Relaxed structures from a DFT study of these cases:
- tricarbonyl(cycloheptatriene)molybdenum adsorbed on methylated amorphous SiO2 (a model of SiOCH), with 2.8 Si-CH3 and 1.4 OH per nm²
- the reaction O-H* + Mo(cht)(CO)3 → O-Mo(CO)3(cht·H)* (Mo(cht)(CO)3 = tricarbonyl(cycloheptatriene)molybdenum) on methylated amorphous SiO2 (a model of SiOCH), with 2.8 Si-CH3 and 1.4 OH per nm²
- the reaction Mo(cht)(CO)3 → Mo(cht)(CO)2* + CO (Mo(cht)(CO)3 = tricarbonyl(cycloheptatriene)molybdenum) on methylated amorphous SiO2 (a model of SiOCH), with 2.8 Si-CH3 and 1.4 OH per nm²

They can include metastable forms and reference structures, such as a clean host or a free molecule. Learned potentials proposed many of the starting structures, and made any amorphous part.

A slab (C14H28MoO59Si29), relaxed in r2SCAN+rVV10 with the first 34 atoms held:
131
Lattice="12.0481 0 0 -0.1842 12.0409 0 0 0 32.5" pbc="T T F"
H 6.495 8.504 6
H 1.397 2.37 6.221
H 5.891 4.253 6.189
H 11.44 11.547 6.236
O 0.269 11.59 6.618
O 0.771 2.226 6.933
O 8.161 3.645 7.092
H 10.634 4.226 7.212
Si 6.606 3.958 7.436
Si 6.571 8.685 7.449
Si 0.771 0.764 7.654
O 7.192 10.182 7.744
H 2.94 4.14 7.884
Si 9.444 3.98 8.027
O 5.941 2.668 8.148
O 7.549 7.546 8.092
O 5.076 8.57 8.086
O 2.237 0.405 8.21
O 6.488 5.182 8.481
O 9.145 0.083 8.704
O 11.695 0.874 8.784
O 9.067 5.368 8.81
O 3.884 10.753 8.875
O 9.703 2.679 8.951
Si 7.654 6.183 8.968
Si 7.948 10.878 9
Si 3.326 0.06 9.346
Si 10.2 1.178 9.301
Si 4.285 9.267 9.312
O 8.806 9.659 9.647
O 2.968 8.441 9.835
O 6.863 11.426 10.101
O 5.329 9.28 10.562
O 2.308 11.819 10.685
Si 3.014 4.298 9.332
O 3.008 5.892 9.474
O 4.473 1.164 9.664
Si 5.367 2.516 9.669
O 4.383 3.746 9.99
O 1.804 3.592 10.154
O 7.305 6.465 10.516
Si 2.849 7.025 10.585
O 6.539 2.636 10.806
O 10.332 1.089 10.904
Si 9.209 9.477 11.209
O 1.411 6.793 11.3
O 10.696 10.008 11.46
O 11.73 3.264 11.55
O 4.135 7.036 11.587
Si 1.302 3.316 11.672
O 9.018 7.966 11.719
Si 7.103 11.468 11.712
Si 10.475 2.33 11.934
O 9.047 3.154 11.882
Si 4.968 8.405 11.921
O 7.941 0.852 12.042
Si 7.58 2.414 12.032
Si 7.672 7.094 11.952
Si 2.005 0.291 12.133
O 8.192 10.357 12.094
O 1.961 1.925 12.223
O 0.32 11.814 12.335
O 6.41 7.972 12.517
O 1.698 4.572 12.647
O 5.88 11.272 12.75
Si 1.167 6.12 12.765
Si 11.444 10.577 12.772
O 3.979 9.259 12.869
O 7.996 5.966 13.035
O 0.282 9.331 13.282
O 2.742 11.63 13.268
O 10.781 1.802 13.419
O 11.708 6.116 13.366
O 7.062 2.748 13.533
H 9.223 3.905 13.694
O 1.943 7.167 13.753
O 10.394 11.203 13.857
Si 3.352 10.284 13.962
Si 1.14 8.471 14.361
Si 5.975 11.24 14.413
Si 10.315 0.662 14.468
O 9.188 4.273 14.588
Si 8.509 5.763 14.57
H 7.03 9.096 14.728
H 8.273 10.34 14.732
O 8.762 0.968 14.766
O 6.229 0.723 14.949
Si 7.394 1.853 14.894
Si 11.306 6.472 14.946
O 2.261 9.508 14.882
O 4.531 10.73 14.946
O 9.715 6.799 14.957
C 7.264 10.108 15.062
H 6.253 5.403 15.45
O 0.066 7.842 15.39
H 3.865 1.115 15.567
H 1.588 1.73 15.649
C 7.111 6.015 15.733
H 6.8 7.061 15.702
O 11.197 0.844 15.807
H 11.431 4.153 15.758
H 0.881 5.051 16.077
C 11.838 5.115 16.069
H 7.233 10.121 16.154
H 11.361 0.046 16.328
C 3.501 1.478 16.518
C 7.341 2.753 16.491
C 2.151 1.849 16.568
H 6.414 3.312 16.621
H 8.187 3.421 16.617
H 7.381 5.784 16.764
H 11.517 5.315 17.095
H 7.381 1.997 17.279
H 5.302 0.778 17.398
O 11.832 10.624 17.412
C 4.42 1.369 17.615
H 0.302 2.183 17.564
C 1.375 2.22 17.716
O 3.767 9.53 17.745
C 0.713 11.235 17.765
C 3.251 10.547 17.908
Mo 2.48 0.211 18.241
H 3.497 3.837 18.813
C 4.238 1.809 18.91
C 1.849 2.453 18.991
C 3.261 2.887 19.309
H 4.984 1.511 19.638
H 1.107 2.567 19.772
C 2.078 11.734 20.14
H 3.343 3.058 20.381
O 1.952 11.494 21.26

A slab (C14H28MoO59Si29), relaxed in r2SCAN+rVV10 with the first 34 atoms held:
131
Lattice="12.0481 0 0 -0.1842 12.0409 0 0 0 32.5" pbc="T T F"
H 6.495 8.504 6
H 1.397 2.37 6.221
H 5.891 4.253 6.189
H 11.44 11.547 6.236
O 0.269 11.59 6.618
O 0.771 2.226 6.933
O 8.161 3.645 7.092
H 10.634 4.226 7.212
Si 6.606 3.958 7.436
Si 6.571 8.685 7.449
Si 0.771 0.764 7.654
O 7.192 10.182 7.744
H 2.94 4.14 7.884
Si 9.444 3.98 8.027
O 5.941 2.668 8.148
O 7.549 7.546 8.092
O 5.076 8.57 8.086
O 2.237 0.405 8.21
O 6.488 5.182 8.481
O 9.145 0.083 8.704
O 11.695 0.874 8.784
O 9.067 5.368 8.81
O 3.884 10.753 8.875
O 9.703 2.679 8.951
Si 7.654 6.183 8.968
Si 7.948 10.878 9
Si 3.326 0.06 9.346
Si 10.2 1.178 9.301
Si 4.285 9.267 9.312
O 8.806 9.659 9.647
O 2.968 8.441 9.835
O 6.863 11.426 10.101
O 5.329 9.28 10.562
O 2.308 11.819 10.685
Si 3.015 4.299 9.333
O 3.018 5.894 9.473
O 4.475 1.163 9.664
Si 5.369 2.515 9.671
O 4.382 3.743 9.991
O 1.802 3.605 10.162
O 7.3 6.469 10.513
Si 2.854 7.025 10.585
O 6.54 2.638 10.81
O 10.329 1.082 10.902
Si 9.209 9.475 11.208
O 1.417 6.787 11.3
O 10.7 9.998 11.448
O 11.731 3.25 11.563
O 4.136 7.04 11.591
Si 1.301 3.315 11.677
O 9.015 7.965 11.721
Si 7.101 11.467 11.714
Si 10.474 2.314 11.941
O 9.052 3.148 11.885
Si 4.968 8.41 11.924
O 7.939 0.851 12.043
Si 7.583 2.414 12.036
Si 7.667 7.094 11.951
Si 2.007 0.293 12.132
O 8.194 10.359 12.093
O 1.972 1.929 12.225
O 0.317 11.828 12.314
O 6.409 7.977 12.52
O 1.687 4.569 12.663
Si 11.46 10.576 12.748
Si 1.16 6.121 12.763
O 5.878 11.276 12.754
O 3.981 9.261 12.876
O 7.979 5.957 13.028
O 0.329 9.342 13.237
O 11.694 6.14 13.346
O 2.731 11.622 13.269
O 10.773 1.771 13.421
O 7.076 2.749 13.541
H 9.223 3.908 13.696
O 1.94 7.156 13.762
O 10.416 11.182 13.842
Si 3.351 10.288 13.968
Si 1.144 8.477 14.343
Si 5.965 11.258 14.42
Si 10.308 0.623 14.471
O 9.194 4.284 14.586
Si 8.5 5.766 14.562
H 8.261 10.335 14.712
O 8.755 0.935 14.766
H 7.001 9.11 14.763
Si 7.402 1.846 14.9
Si 11.285 6.502 14.924
O 9.692 6.824 14.93
O 2.266 9.5 14.891
O 6.214 0.742 14.952
O 4.526 10.733 14.958
C 7.256 10.126 15.069
H 1.639 2.059 15.164
H 6.243 5.413 15.441
O 0.038 7.881 15.358
H 3.053 3.878 15.628
H 11.477 4.18 15.698
C 7.105 6.016 15.731
H 6.804 7.065 15.709
O 11.184 0.686 15.821
C 2.355 1.91 15.966
C 11.818 5.153 16.049
H 0.86 5.142 16.121
C 3.192 2.999 16.249
H 7.253 10.165 16.161
H 1.327 0.117 16.461
H 10.913 1.28 16.533
C 7.43 2.739 16.499
H 6.624 3.462 16.593
C 2.226 0.678 16.69
H 8.38 3.24 16.665
H 7.381 5.772 16.758
H 5.07 0.42 17.142
H 11.435 5.307 17.06
H 7.291 1.989 17.283
C 4.098 3.14 17.352
H 4.415 4.16 17.553
C 3.012 0.241 17.735
C 4.43 0.686 17.991
O 10.984 2.376 18.118
C 0.102 2.366 18.183
Mo 2.042 2.451 18.239
C 4.479 2.17 18.258
H 2.482 11.398 18.258
C 1.724 4.312 18.815
H 4.809 0.16 18.867
H 5.053 2.506 19.112
O 1.495 5.396 19.137
C 2.027 1.844 20.13
O 2.063 1.453 21.211

A slab (C14H28MoO59Si29), relaxed in r2SCAN+rVV10 with the first 34 atoms held:
131
Lattice="12.0481 0 0 -0.1842 12.0409 0 0 0 32.5" pbc="T T F"
H 6.495 8.504 6
H 1.397 2.37 6.221
H 5.891 4.253 6.189
H 11.44 11.547 6.236
O 0.269 11.59 6.618
O 0.771 2.226 6.933
O 8.161 3.645 7.092
H 10.634 4.226 7.212
Si 6.606 3.958 7.436
Si 6.571 8.685 7.449
Si 0.771 0.764 7.654
O 7.192 10.182 7.744
H 2.94 4.14 7.884
Si 9.444 3.98 8.027
O 5.941 2.668 8.148
O 7.549 7.546 8.092
O 5.076 8.57 8.086
O 2.237 0.405 8.21
O 6.488 5.182 8.481
O 9.145 0.083 8.704
O 11.695 0.874 8.784
O 9.067 5.368 8.81
O 3.884 10.753 8.875
O 9.703 2.679 8.951
Si 7.654 6.183 8.968
Si 7.948 10.878 9
Si 3.326 0.06 9.346
Si 10.2 1.178 9.301
Si 4.285 9.267 9.312
O 8.806 9.659 9.647
O 2.968 8.441 9.835
O 6.863 11.426 10.101
O 5.329 9.28 10.562
O 2.308 11.819 10.685
Si 3.013 4.298 9.333
O 3.013 5.892 9.468
O 4.474 1.163 9.665
Si 5.367 2.516 9.669
O 4.382 3.744 9.99
O 1.803 3.595 10.158
O 7.308 6.467 10.517
Si 2.855 7.023 10.582
O 6.546 2.639 10.797
O 10.33 1.084 10.904
Si 9.208 9.479 11.209
O 1.42 6.784 11.299
O 10.694 10.015 11.46
O 11.736 3.247 11.568
O 4.142 7.035 11.581
Si 1.308 3.315 11.677
O 9.018 7.97 11.722
Si 7.1 11.469 11.712
Si 10.476 2.317 11.943
O 9.054 3.149 11.887
Si 4.969 8.404 11.92
O 7.933 0.854 12.044
Si 7.581 2.419 12.028
Si 7.67 7.096 11.955
Si 2.012 0.293 12.133
O 8.196 10.365 12.095
O 1.975 1.926 12.229
O 0.323 11.825 12.336
O 6.412 7.982 12.517
O 1.701 4.568 12.655
O 5.875 11.267 12.747
Si 1.181 6.118 12.768
Si 11.452 10.581 12.765
O 3.973 9.257 12.865
O 7.986 5.971 13.043
O 0.301 9.34 13.265
O 2.744 11.629 13.27
O 10.773 1.775 13.428
O 11.718 6.124 13.362
O 7.055 2.761 13.522
H 9.215 3.923 13.701
O 1.952 7.175 13.747
O 10.421 11.197 13.876
Si 3.356 10.282 13.96
Si 1.149 8.474 14.347
Si 5.967 11.252 14.411
Si 10.283 0.647 14.483
O 9.175 4.286 14.596
Si 8.505 5.78 14.579
H 8.27 10.345 14.701
O 8.736 0.972 14.766
H 7.016 9.115 14.772
O 6.199 0.742 14.926
Si 7.371 1.867 14.886
Si 11.305 6.49 14.935
O 9.717 6.824 14.933
O 2.259 9.516 14.886
O 4.534 10.717 14.951
C 7.268 10.136 15.065
O 3.878 5.045 15.283
H 3.697 1.488 15.405
O 0.065 7.864 15.378
H 6.249 5.499 15.485
H 1.396 2.099 15.552
H 11.358 4.19 15.77
C 7.141 6.053 15.772
H 6.882 7.114 15.784
O 11.045 0.809 15.901
H 0.856 5.024 16.039
H 11.821 0.275 16.08
C 11.817 5.135 16.063
C 3.668 4.386 16.21
H 7.269 10.185 16.157
C 3.245 1.398 16.388
C 1.885 1.847 16.488
C 7.299 2.773 16.472
H 6.407 3.396 16.533
H 8.177 3.387 16.645
H 7.42 5.772 16.788
H 11.54 5.361 17.095
H 5.104 0.842 17.163
H 7.234 2.031 17.272
C 4.067 1.009 17.423
H 0.176 2.576 17.49
C 1.157 2.148 17.652
Mo 3.191 3.299 17.779
C 2.4 4.972 18.447
H 2.81 11.618 18.628
C 4.87 3.774 18.726
C 3.585 0.493 18.755
O 1.94 5.976 18.788
C 1.608 2.09 19.012
O 5.839 4.011 19.303
H 4.45 0.228 19.362
C 2.794 1.556 19.475
H 0.993 2.635 19.72
H 3.04 1.745 20.513

A slab (C14H28MoO59Si29), relaxed in r2SCAN+rVV10 with the first 34 atoms held:
131
Lattice="12.0481 0 0 -0.1842 12.0409 0 0 0 32.5" pbc="T T F"
H 6.495 8.504 6
H 1.397 2.37 6.221
H 5.891 4.253 6.189
H 11.44 11.547 6.236
O 0.269 11.59 6.618
O 0.771 2.226 6.933
O 8.161 3.645 7.092
H 10.634 4.226 7.212
Si 6.606 3.958 7.436
Si 6.571 8.685 7.449
Si 0.771 0.764 7.654
O 7.192 10.182 7.744
H 2.94 4.14 7.884
Si 9.444 3.98 8.027
O 5.941 2.668 8.148
O 7.549 7.546 8.092
O 5.076 8.57 8.086
O 2.237 0.405 8.21
O 6.488 5.182 8.481
O 9.145 0.083 8.704
O 11.695 0.874 8.784
O 9.067 5.368 8.81
O 3.884 10.753 8.875
O 9.703 2.679 8.951
Si 7.654 6.183 8.968
Si 7.948 10.878 9
Si 3.326 0.06 9.346
Si 10.2 1.178 9.301
Si 4.285 9.267 9.312
O 8.806 9.659 9.647
O 2.968 8.441 9.835
O 6.863 11.426 10.101
O 5.329 9.28 10.562
O 2.308 11.819 10.685
Si 3.014 4.298 9.331
O 3.01 5.893 9.468
O 4.473 1.165 9.665
Si 5.368 2.517 9.671
O 4.382 3.746 9.99
O 1.803 3.598 10.156
O 7.307 6.466 10.515
Si 2.852 7.023 10.581
O 6.538 2.643 10.809
O 10.324 1.081 10.903
Si 9.198 9.485 11.214
O 1.413 6.788 11.295
O 10.678 10.026 11.483
O 11.732 3.247 11.552
O 4.139 7.032 11.581
Si 1.301 3.313 11.672
O 9.018 7.972 11.721
Si 7.086 11.472 11.717
Si 10.472 2.317 11.937
O 9.051 3.15 11.877
Si 4.974 8.399 11.918
Si 7.579 2.423 12.038
Si 7.676 7.092 11.952
Si 1.998 0.292 12.125
O 7.922 0.856 12.052
O 8.177 10.361 12.098
O 1.975 1.926 12.221
O 0.306 11.837 12.322
O 6.412 7.967 12.518
O 1.686 4.569 12.653
O 5.859 11.275 12.75
Si 1.16 6.119 12.759
Si 11.442 10.599 12.783
O 3.985 9.241 12.878
O 8 5.96 13.031
O 0.302 9.355 13.268
O 2.718 11.599 13.25
O 10.773 1.789 13.421
O 11.697 6.132 13.353
O 7.079 2.782 13.539
H 9.227 3.898 13.697
O 1.936 7.164 13.75
O 10.439 11.223 13.909
Si 3.353 10.273 13.955
Si 1.137 8.474 14.346
Si 5.949 11.28 14.422
Si 10.302 0.68 14.508
O 9.211 4.28 14.585
Si 8.509 5.757 14.567
H 8.245 10.368 14.708
O 8.743 0.966 14.774
H 6.991 9.138 14.771
O 6.186 0.779 14.904
H 3.201 1.259 14.903
Si 7.385 1.87 14.902
Si 11.295 6.484 14.934
O 2.265 9.497 14.888
O 4.504 10.755 14.95
O 9.704 6.807 14.955
C 7.244 10.156 15.072
H 1.775 2.252 15.18
H 6.252 5.383 15.426
O 0.051 7.862 15.373
C 2.646 1.791 15.671
H 4.46 3.061 15.716
C 7.104 5.997 15.724
H 6.789 7.043 15.696
H 11.426 4.172 15.781
O 11.049 0.902 15.919
H 11.978 0.689 16.046
H 0.893 5.065 16.021
C 11.85 5.138 16.056
H 7.239 10.207 16.163
C 3.547 2.842 16.258
C 7.375 2.743 16.513
H 2.146 11.786 16.502
H 8.26 3.36 16.647
C 2.221 0.801 16.731
H 6.485 3.348 16.682
H 7.367 5.758 16.755
H 11.573 5.357 17.09
H 7.384 1.961 17.276
C 3.185 3.716 17.259
H 3.825 4.577 17.428
O 5.684 11.754 17.739
C 1.462 1.123 17.845
C 5.048 0.48 17.996
C 2.127 3.557 18.215
H 0.986 0.311 18.387
Mo 3.61 1.75 18.495
C 1.361 2.41 18.472
H 1.977 4.385 18.898
H 0.693 2.469 19.323
C 4.927 2.779 19.55
C 3.404 0.67 20.125
O 5.695 3.362 20.181
O 3.305 0.068 21.104

A slab (C14H28MoO59Si29), relaxed in r2SCAN+rVV10 with the first 34 atoms held:
131
Lattice="12.0481 0 0 -0.1842 12.0409 0 0 0 32.5" pbc="T T F"
H 6.495 8.504 6
H 1.397 2.37 6.221
H 5.891 4.253 6.189
H 11.44 11.547 6.236
O 0.269 11.59 6.618
O 0.771 2.226 6.933
O 8.161 3.645 7.092
H 10.634 4.226 7.212
Si 6.606 3.958 7.436
Si 6.571 8.685 7.449
Si 0.771 0.764 7.654
O 7.192 10.182 7.744
H 2.94 4.14 7.884
Si 9.444 3.98 8.027
O 5.941 2.668 8.148
O 7.549 7.546 8.092
O 5.076 8.57 8.086
O 2.237 0.405 8.21
O 6.488 5.182 8.481
O 9.145 0.083 8.704
O 11.695 0.874 8.784
O 9.067 5.368 8.81
O 3.884 10.753 8.875
O 9.703 2.679 8.951
Si 7.654 6.183 8.968
Si 7.948 10.878 9
Si 3.326 0.06 9.346
Si 10.2 1.178 9.301
Si 4.285 9.267 9.312
O 8.806 9.659 9.647
O 2.968 8.441 9.835
O 6.863 11.426 10.101
O 5.329 9.28 10.562
O 2.308 11.819 10.685
Si 3.011 4.297 9.332
O 3.008 5.892 9.468
O 4.473 1.163 9.662
Si 5.365 2.515 9.669
O 4.38 3.745 9.99
O 1.799 3.598 10.154
O 7.307 6.465 10.517
Si 2.85 7.023 10.58
O 6.536 2.629 10.808
O 10.322 1.085 10.904
Si 9.207 9.479 11.21
O 1.409 6.795 11.292
O 10.69 10.02 11.465
O 11.726 3.253 11.553
O 4.138 7.029 11.58
Si 1.298 3.316 11.672
O 9.019 7.968 11.721
Si 7.098 11.466 11.712
Si 10.465 2.326 11.935
O 9.039 3.153 11.877
Si 4.968 8.399 11.916
Si 7.575 2.414 12.037
Si 7.674 7.091 11.954
Si 2.008 0.295 12.133
O 7.931 0.849 12.063
O 8.187 10.356 12.094
O 1.971 1.93 12.218
O 0.317 11.833 12.334
O 6.408 7.968 12.518
O 1.682 4.576 12.646
O 5.87 11.262 12.742
Si 1.156 6.125 12.755
Si 11.439 10.599 12.773
O 3.967 9.249 12.856
O 8 5.963 13.038
O 0.286 9.355 13.277
O 2.741 11.622 13.266
O 10.752 1.801 13.423
O 11.693 6.141 13.35
O 7.057 2.757 13.537
H 9.219 3.893 13.731
O 1.931 7.17 13.747
O 10.392 11.222 13.861
Si 3.353 10.276 13.952
Si 1.134 8.479 14.348
Si 5.972 11.241 14.404
Si 10.3 0.668 14.491
O 9.171 4.272 14.619
Si 8.501 5.766 14.579
H 7.06 9.114 14.735
H 8.286 10.373 14.716
O 8.757 1.006 14.826
O 6.208 0.725 14.932
Si 7.364 1.865 14.906
Si 11.301 6.486 14.935
O 2.265 9.501 14.882
O 4.542 10.692 14.938
O 9.708 6.804 14.959
C 7.282 10.133 15.055
O 0.052 7.867 15.38
H 6.24 5.423 15.452
H 11.493 4.164 15.694
C 7.099 6.034 15.732
H 6.792 7.081 15.686
O 11.208 0.718 15.822
C 11.856 5.13 16.041
H 1.529 0.326 16.086
H 0.9 5.103 16.077
H 7.262 10.16 16.148
H 3.705 1.285 16.232
H 11.081 1.434 16.459
C 7.239 2.761 16.5
H 6.287 3.285 16.605
H 8.052 3.461 16.663
H 7.362 5.813 16.767
C 2.174 0.006 16.897
C 3.434 0.558 16.988
H 11.5 5.276 17.063
H 7.285 2.004 17.288
H 4.591 10.999 17.496
H 0.361 10.855 17.595
H 5.45 0.574 17.652
C 4.368 12.023 17.821
C 1.35 11.207 17.867
O 11.44 2.541 18.019
C 0.418 2.072 18.323
O 3.643 3.899 18.676
C 3.03 2.93 18.797
Mo 2.053 1.21 18.911
C 1.777 10.904 19.169
C 4.197 0.024 19.284
H 1.078 10.343 19.778
C 2.954 11.378 19.84
H 4.928 0.432 19.971
C 1.381 1.65 20.718
H 2.939 11.27 20.919
O 0.945 1.92 21.751

A slab (C14H28MoO59Si29), relaxed in r2SCAN+rVV10 with the first 34 atoms held:
131
Lattice="12.0481 0 0 -0.1842 12.0409 0 0 0 32.5" pbc="T T F"
H 6.495 8.504 6
H 1.397 2.37 6.221
H 5.891 4.253 6.189
H 11.44 11.547 6.236
O 0.269 11.59 6.618
O 0.771 2.226 6.933
O 8.161 3.645 7.092
H 10.634 4.226 7.212
Si 6.606 3.958 7.436
Si 6.571 8.685 7.449
Si 0.771 0.764 7.654
O 7.192 10.182 7.744
H 2.94 4.14 7.884
Si 9.444 3.98 8.027
O 5.941 2.668 8.148
O 7.549 7.546 8.092
O 5.076 8.57 8.086
O 2.237 0.405 8.21
O 6.488 5.182 8.481
O 9.145 0.083 8.704
O 11.695 0.874 8.784
O 9.067 5.368 8.81
O 3.884 10.753 8.875
O 9.703 2.679 8.951
Si 7.654 6.183 8.968
Si 7.948 10.878 9
Si 3.326 0.06 9.346
Si 10.2 1.178 9.301
Si 4.285 9.267 9.312
O 8.806 9.659 9.647
O 2.968 8.441 9.835
O 6.863 11.426 10.101
O 5.329 9.28 10.562
O 2.308 11.819 10.685
Si 3.008 4.299 9.332
O 3.009 5.894 9.472
O 4.475 1.162 9.662
Si 5.364 2.516 9.669
O 4.377 3.742 9.99
O 1.79 3.606 10.149
O 7.308 6.464 10.517
Si 2.848 7.025 10.583
O 6.536 2.631 10.808
O 10.323 1.086 10.904
Si 9.207 9.479 11.21
O 1.407 6.806 11.297
O 10.69 10.018 11.462
O 11.726 3.257 11.56
O 4.135 7.033 11.584
Si 1.299 3.321 11.671
O 9.021 7.968 11.721
Si 7.096 11.466 11.713
Si 10.469 2.324 11.938
O 9.042 3.152 11.879
Si 4.971 8.399 11.917
Si 7.577 2.414 12.034
Si 7.677 7.09 11.953
Si 2.004 0.302 12.129
O 7.93 0.848 12.062
O 8.182 10.353 12.095
O 1.974 1.932 12.195
O 0.314 11.838 12.328
O 6.411 7.965 12.518
O 1.689 4.585 12.637
O 5.867 11.268 12.746
Si 1.16 6.128 12.758
Si 11.441 10.601 12.767
O 3.985 9.25 12.873
O 8.005 5.961 13.036
O 0.294 9.359 13.27
O 2.736 11.62 13.256
O 10.752 1.797 13.425
O 11.7 6.139 13.36
O 7.063 2.756 13.536
H 9.234 3.889 13.736
O 1.934 7.176 13.751
Si 3.35 10.284 13.948
O 10.39 11.215 13.853
Si 1.134 8.485 14.346
Si 5.962 11.247 14.408
Si 10.308 0.659 14.49
O 9.179 4.272 14.622
Si 8.507 5.765 14.575
H 7.033 9.108 14.727
H 8.265 10.362 14.721
O 8.762 0.999 14.825
O 6.214 0.728 14.941
Si 7.375 1.863 14.899
Si 11.304 6.491 14.941
O 2.264 9.509 14.886
O 9.709 6.805 14.961
O 4.52 10.728 14.951
C 7.259 10.124 15.056
O 2.139 2.624 15.228
H 6.244 5.415 15.438
O 0.052 7.875 15.38
H 11.514 4.172 15.712
C 7.099 6.027 15.725
H 6.79 7.074 15.68
O 11.206 0.696 15.827
H 0.897 5.133 16.119
C 11.854 5.145 16.064
H 7.236 10.143 16.149
C 2.229 2.341 16.341
H 11.043 1.39 16.475
C 7.255 2.757 16.497
H 6.303 3.282 16.594
H 8.07 3.454 16.663
H 4.609 0.555 16.811
H 7.358 5.805 16.761
H 2.594 11.093 16.899
H 11.473 5.295 17.077
H 7.298 1.988 17.273
C 4.137 0.454 17.783
C 2.781 11.665 17.8
O 11.297 2.496 18.117
C 0.388 2.27 18.213
Mo 2.284 1.838 18.254
H 0.915 11.004 18.531
H 5.416 1.921 18.571
C 4.616 1.233 18.813
C 2.707 3.708 18.76
C 1.781 11.605 18.782
O 2.983 4.779 19.086
C 1.872 0.329 19.992
C 4.318 1.004 20.274
H 0.889 0.342 20.45
C 2.84 1.153 20.535
H 4.678 0.019 20.596
H 4.855 1.748 20.862
H 2.539 1.77 21.373

A slab (C14H28MoO59Si29), relaxed in r2SCAN+rVV10 with the first 34 atoms held:
131
Lattice="12.0481 0 0 -0.1842 12.0409 0 0 0 32.5" pbc="T T F"
H 6.495 8.504 6
H 1.397 2.37 6.221
H 5.891 4.253 6.189
H 11.44 11.547 6.236
O 0.269 11.59 6.618
O 0.771 2.226 6.933
O 8.161 3.645 7.092
H 10.634 4.226 7.212
Si 6.606 3.958 7.436
Si 6.571 8.685 7.449
Si 0.771 0.764 7.654
O 7.192 10.182 7.744
H 2.94 4.14 7.884
Si 9.444 3.98 8.027
O 5.941 2.668 8.148
O 7.549 7.546 8.092
O 5.076 8.57 8.086
O 2.237 0.405 8.21
O 6.488 5.182 8.481
O 9.145 0.083 8.704
O 11.695 0.874 8.784
O 9.067 5.368 8.81
O 3.884 10.753 8.875
O 9.703 2.679 8.951
Si 7.654 6.183 8.968
Si 7.948 10.878 9.001
Si 3.326 0.06 9.347
Si 10.2 1.178 9.301
Si 4.285 9.267 9.312
O 8.806 9.659 9.647
O 2.968 8.441 9.835
O 6.863 11.426 10.101
O 5.329 9.28 10.562
O 2.308 11.819 10.685
Si 3.018 4.297 9.33
O 3.039 5.894 9.453
O 4.477 1.159 9.663
Si 5.369 2.511 9.67
O 4.38 3.736 9.994
O 1.795 3.621 10.155
O 7.311 6.463 10.518
Si 2.86 7.018 10.566
O 6.545 2.628 10.802
O 10.318 1.081 10.907
Si 9.204 9.482 11.21
O 1.409 6.784 11.254
O 10.682 10.038 11.457
O 11.726 3.238 11.555
O 4.137 7.028 11.58
Si 1.295 3.318 11.669
O 9.025 7.969 11.723
Si 7.09 11.461 11.714
O 9.046 3.141 11.891
Si 4.972 8.397 11.915
Si 10.47 2.308 11.957
Si 7.577 2.41 12.037
Si 7.681 7.09 11.954
Si 2.003 0.305 12.129
O 7.919 0.842 12.072
O 8.171 10.343 12.094
O 1.986 1.938 12.205
O 0.306 11.864 12.328
O 6.41 7.959 12.518
O 1.662 4.584 12.649
Si 1.141 6.133 12.718
O 5.856 11.248 12.738
Si 11.414 10.638 12.766
O 3.973 9.243 12.862
O 8.012 5.963 13.04
O 11.668 6.179 13.291
O 0.282 9.395 13.257
O 2.73 11.618 13.258
O 10.764 1.811 13.452
O 7.051 2.768 13.53
O 1.913 7.183 13.709
H 9.217 3.859 13.776
O 10.353 11.243 13.839
Si 3.354 10.282 13.942
Si 1.127 8.498 14.302
Si 5.957 11.242 14.401
Si 10.319 0.687 14.551
O 9.175 4.273 14.649
Si 8.504 5.763 14.581
H 7.068 9.116 14.705
H 8.273 10.396 14.72
O 8.751 1.032 14.835
O 6.202 0.723 14.914
Si 7.351 1.867 14.896
Si 11.305 6.503 14.882
O 2.261 9.5 14.869
O 4.525 10.704 14.948
O 9.714 6.8 14.969
C 7.27 10.132 15.048
O 0.043 7.888 15.339
O 2.081 2.307 15.472
H 6.24 5.445 15.456
H 11.543 4.19 15.641
C 7.101 6.056 15.73
H 6.802 7.104 15.669
H 0.993 5.118 15.848
O 11.163 0.693 15.875
C 11.952 5.153 15.942
H 7.236 10.139 16.141
C 1.326 1.962 16.255
C 7.121 2.783 16.468
H 6.134 3.249 16.489
H 7.878 3.531 16.664
H 1.196 10.609 16.697
H 7.365 5.844 16.767
H 9.766 11.09 16.907
H 11.714 5.326 16.992
H 11.331 9.297 17.017
H 7.147 2.043 17.273
C 0.603 10.862 17.569
Mo 0.011 1.314 17.654
C 10.727 2.774 17.774
C 11.41 10.04 17.808
C 10.095 10.798 17.908
O 9.945 3.583 18.01
H 9.314 10.133 18.3
H 2.269 11.871 18.43
C 1.216 11.623 18.53
C 0.966 2.714 18.659
H 11.568 9.494 18.745
C 10.152 12.009 18.776
H 9.367 0.431 18.945
O 1.496 3.595 19.182
C 0.685 0.256 19.572
C 11.313 0.374 19.679
H 1.266 0.742 20.346
H 10.994 1.075 20.445
